Relaxed surfaces of BaGa2Au2 (I4/mmm)

Miller indices refer to the conventional cell with roughly a = 4.5 Å, c = 11.3 Å. A slab's termination, or an adsorbate's site, needn't be the most stable one. Unless it was free, the lattice is the bulk crystal's, which may come from another functional.

A (112) slab (12 Au, 6 Ba and 12 Ga atoms), relaxed in r2SCAN+rVV10:
30
Lattice="6.4351 0 0 0 6.3603 0 0 0 31.1427" pbc="T T F"
Au 0 3.225 8.334
Ba 3.218 4.564 8.449
Ga 1.728 1.352 8.693
Ga 4.707 1.352 8.693
Au 0 5.871 9.266
Au 3.218 1.995 10.804
Ga 1.623 6.323 11.282
Ga 4.812 6.323 11.282
Ba 0 3.14 11.502
Au 3.218 4.458 12.142
Au 0 0.172 13.357
Ba 3.218 1.459 14.183
Ga 1.618 4.654 14.199
Ga 4.817 4.654 14.199
Au 0 2.694 14.904
Au 3.218 4.993 16.239
Ga 1.6 3.033 16.943
Ga 4.835 3.033 16.943
Ba 0 6.228 16.959
Au 3.218 1.155 17.785
Au 0 3.229 19.001
Ba 3.218 4.547 19.641
Ga 1.594 1.364 19.861
Ga 4.841 1.364 19.861
Au 0 5.692 20.338
Au 3.218 1.816 21.877
Ga 1.49 6.335 22.45
Ga 4.945 6.335 22.45
Ba 0 3.123 22.693
Au 3.218 4.462 22.809

A (103) slab (12 Au, 6 Ba and 12 Ga atoms), relaxed in r2SCAN+rVV10:
30
Lattice="4.5503 0 0 -2.2751 8.7571 0 0 0 31.4793" pbc="T T F"
Ga 2.263 1.651 7.964
Ba 2.269 5.15 8.534
Au -0.005 7.872 8.491
Au -0.012 2.508 8.902
Ga 2.27 8.683 9.214
Ga -0.003 6.845 10.809
Au -0.006 4.294 11.133
Ba 2.271 1.644 11.509
Au 2.272 7.725 11.724
Ga 2.27 5.14 12.161
Ga -0.001 3.403 13.598
Au -0.002 0.812 14.006
Ba -0.002 6.883 14.309
Au 2.276 4.189 14.598
Ga 2.274 1.614 15.049
Ga 2.277 8.588 16.431
Au 2.274 6.013 16.881
Ba 0.002 3.32 17.171
Au 2.277 0.633 17.473
Ga 0.001 6.799 17.881
Ga 2.28 5.062 19.318
Au 2.278 2.477 19.755
Ba 2.279 8.558 19.971
Au 0.006 5.909 20.346
Ga 0.003 3.357 20.67
Ga 2.28 1.52 22.265
Au 0.012 7.695 22.577
Ba 2.282 5.052 22.945
Au 0.005 2.331 22.988
Ga 2.287 8.551 23.515

A (001) slab (12 Au, 6 Ba and 12 Ga atoms), relaxed in r2SCAN+rVV10:
30
Lattice="6.4351 0 0 0 6.4351 0 0 0 32.2591" pbc="T T F"
Ba 0 0 8.179
Au 3.218 0 9.451
Au 0 3.218 9.465
Ga 1.701 1.695 10.599
Ga 4.734 1.695 10.599
Ga 1.701 4.74 10.599
Ga 4.734 4.74 10.599
Au 0 0 11.809
Au 3.218 3.218 12.055
Ba 3.218 0 13.414
Ba 0 3.218 13.374
Au 0 0 14.748
Au 3.218 3.218 14.932
Ga 1.54 1.609 16.13
Ga 4.896 1.609 16.13
Ga 1.54 4.826 16.13
Ga 4.896 4.826 16.13
Au 3.218 0 17.327
Au 0 3.218 17.511
Ba 3.218 3.218 18.846
Ba 0 0 18.885
Au 3.218 0 20.204
Au 0 3.218 20.451
Ga 1.701 1.522 21.66
Ga 4.734 1.522 21.66
Ga 1.701 4.913 21.66
Ga 4.734 4.913 21.66
Au 0 0 22.794
Au 3.218 3.218 22.808
Ba 0 3.218 24.08

A (114) slab (24 Au, 12 Ba and 24 Ga atoms), relaxed in r2SCAN+rVV10:
60
Lattice="6.4351 0 0 0 16.9128 0 0 0 28.3249" pbc="T T F"
Ba 0 16.618 7.92
Ga 1.368 2.722 8.935
Ga 5.067 2.722 8.935
Ga 1.831 11.295 8.872
Ga 4.604 11.295 8.872
Au 3.218 0.893 9.047
Au 0 13.182 9.116
Au 3.218 4.459 9.273
Au 0 9.563 9.269
Ba 0 5.998 9.691
Ba 3.218 14.382 9.977
Au 3.218 6.765 10.837
Ga 1.546 0.538 11
Ga 4.889 0.538 11
Ga 1.737 8.894 10.995
Ga 4.698 8.894 10.995
Au 0 15.35 10.956
Au 3.218 11.095 11.16
Au 0 2.694 11.25
Ba 0 11.995 12.192
Ba 3.218 3.521 12.272
Ga 1.61 6.622 12.922
Ga 4.825 6.622 12.922
Au 3.218 0.191 13.001
Au 0 8.685 12.983
Ga 1.581 15.067 13.012
Ga 4.854 15.067 13.012
Au 3.218 13.037 13.278
Au 0 4.591 13.368
Ba 3.218 9.58 14.14
Ba 0 1.098 14.185
Au 3.218 6.088 14.957
Au 0 14.554 15.046
Au 3.218 1.993 15.342
Au 0 10.488 15.324
Ga 1.637 12.524 15.313
Ga 4.798 12.524 15.313
Ga 1.608 4.056 15.403
Ga 4.827 4.056 15.403
Ba 0 7.157 16.053
Ba 3.218 15.597 16.133
Au 3.218 7.984 17.075
Au 0 16.496 17.165
Ga 1.48 1.784 17.33
Ga 4.955 1.784 17.33
Ga 1.671 10.14 17.325
Ga 4.764 10.14 17.325
Au 3.218 12.241 17.369
Au 0 3.913 17.488
Ba 0 13.209 18.348
Ba 3.218 4.68 18.634
Au 3.218 1.115 19.056
Au 0 6.219 19.052
Au 3.218 14.409 19.209
Au 0 9.786 19.278
Ga 1.849 7.957 19.39
Ga 4.586 7.957 19.39
Ga 1.386 16.296 19.453
Ga 5.049 16.296 19.453
Ba 3.218 10.973 20.405

A (116) slab (14 Au, 7 Ba and 14 Ga atoms), relaxed in r2SCAN+rVV10:
35
Lattice="6.4351 0 0 0 11.1028 0 0 0 26.001" pbc="T T F"
Ga 1.874 5.363 8.13
Ga 4.561 5.363 8.13
Au 0 3.618 8.197
Ba 0 0.003 8.26
Au 0 7.106 8.675
Au 3.218 0.549 9.599
Ga 1.743 2.649 9.75
Ga 4.692 2.649 9.75
Ba 3.218 8.144 9.838
Au 3.218 4.746 10.411
Au 0 8.827 10.898
Ga 1.504 10.896 11.368
Ga 4.931 10.896 11.368
Ba 0 5.343 11.455
Au 0 1.921 11.679
Au 3.218 6.227 12.832
Ba 3.218 2.625 13
Ga 1.475 8.176 13
Ga 4.96 8.176 13
Au 3.218 10.125 13.169
Au 0 3.329 14.322
Ba 0 11.009 14.546
Ga 1.504 5.457 14.633
Ga 4.931 5.457 14.633
Au 0 7.526 15.103
Au 3.218 0.504 15.59
Ba 3.218 8.208 16.163
Ga 1.743 2.6 16.251
Ga 4.692 2.6 16.251
Au 3.218 4.7 16.402
Au 0 9.246 17.326
Ba 0 5.247 17.741
Au 0 1.632 17.804
Ga 1.874 10.99 17.871
Ga 4.561 10.99 17.871
